Relaxed structures: InAs0.875P0.125/In0.375Al0.25Ga0.375As on InP(001)

Each layer is strained to the substrate's lattice, and an alloy is one quasirandom cell.

A superlattice of the two layers (Al6As45Ga7In35P3), relaxed in r2SCAN:
96
Lattice="8.3226 0 0 0 8.3226 0 0 0 35.9998" pbc="T T T"
In 4.165 8.262 0.804
In 8.32 8.276 0.763
In 4.204 4.214 0.857
In 8.278 4.211 0.852
As 2.069 8.297 2.35
As 2.077 4.185 2.369
P 6.244 4.185 2.373
As 6.255 8.299 2.354
In 2.073 2.076 3.901
In 6.249 2.118 3.862
In 2.075 6.245 3.946
In 6.247 6.205 3.904
As 4.172 2.083 5.449
As 8.312 2.084 5.471
As 4.172 6.239 5.478
As 8.311 6.238 5.488
In 4.167 0.006 7.027
In 4.162 4.155 7.032
In 8.317 8.32 7.044
In 0 4.163 7.05
As 2.088 4.171 8.606
As 6.235 4.171 8.607
As 2.088 8.312 8.605
As 6.235 8.311 8.607
In 6.243 2.078 10.146
In 2.08 2.084 10.154
In 2.122 6.237 10.199
In 6.203 6.243 10.191
As 4.167 2.087 11.705
As 8.318 2.082 11.716
P 4.168 6.234 11.714
As 8.319 6.24 11.725
In 4.202 4.195 13.239
In 4.164 8.286 13.21
In 0.001 0.005 13.284
In 8.281 4.156 13.29
As 2.113 0.008 14.816
As 6.214 0.008 14.816
As 2.096 4.151 14.779
P 6.226 4.154 14.78
In 6.207 2.138 16.336
In 2.105 6.225 16.339
In 6.221 6.185 16.296
In 2.118 2.097 16.382
As 8.312 6.236 17.829
As 8.311 2.084 17.891
As 4.175 6.141 17.913
As 4.177 2.183 18.001
In 0.001 4.19 19.426
Al 4.165 4.205 19.397
In 4.173 8.287 19.416
In 8.311 8.29 19.417
As 2.201 4.267 20.863
As 6.128 4.262 20.867
As 2.081 8.222 20.978
As 6.242 8.22 20.997
In 2.122 2.117 22.362
In 6.203 2.118 22.371
Al 2.111 6.207 22.366
Ga 6.205 6.201 22.382
As 0.002 6.132 23.693
As 4.154 6.237 23.804
As 0.003 2.187 23.855
As 4.161 2.076 23.969
Ga 0.001 4.197 25.218
Ga 4.157 4.19 25.23
In 0.005 8.284 25.223
Ga 4.161 8.286 25.242
As 2.079 4.177 26.59
As 6.24 4.178 26.579
As 2.187 8.315 26.696
As 6.142 8.314 26.683
Al 2.112 2.116 27.981
Ga 6.205 2.117 27.983
Al 2.111 6.215 27.973
Ga 6.203 6.214 27.976
As 0 6.243 29.229
As 0.001 2.081 29.278
As 4.156 2.195 29.403
As 4.154 6.129 29.352
In 0 4.191 30.826
In 0.001 8.293 30.828
In 4.156 8.294 30.829
Al 4.164 4.196 30.852
As 2.177 4.262 32.298
As 6.151 4.254 32.296
As 2.079 8.228 32.405
As 6.24 8.228 32.386
In 2.1 2.115 33.804
In 6.223 2.103 33.793
Al 2.089 6.212 33.792
Ga 6.231 6.218 33.783
As 8.317 6.205 35.135
As 4.164 6.221 35.163
As 8.317 2.111 35.32
As 4.168 2.093 35.366
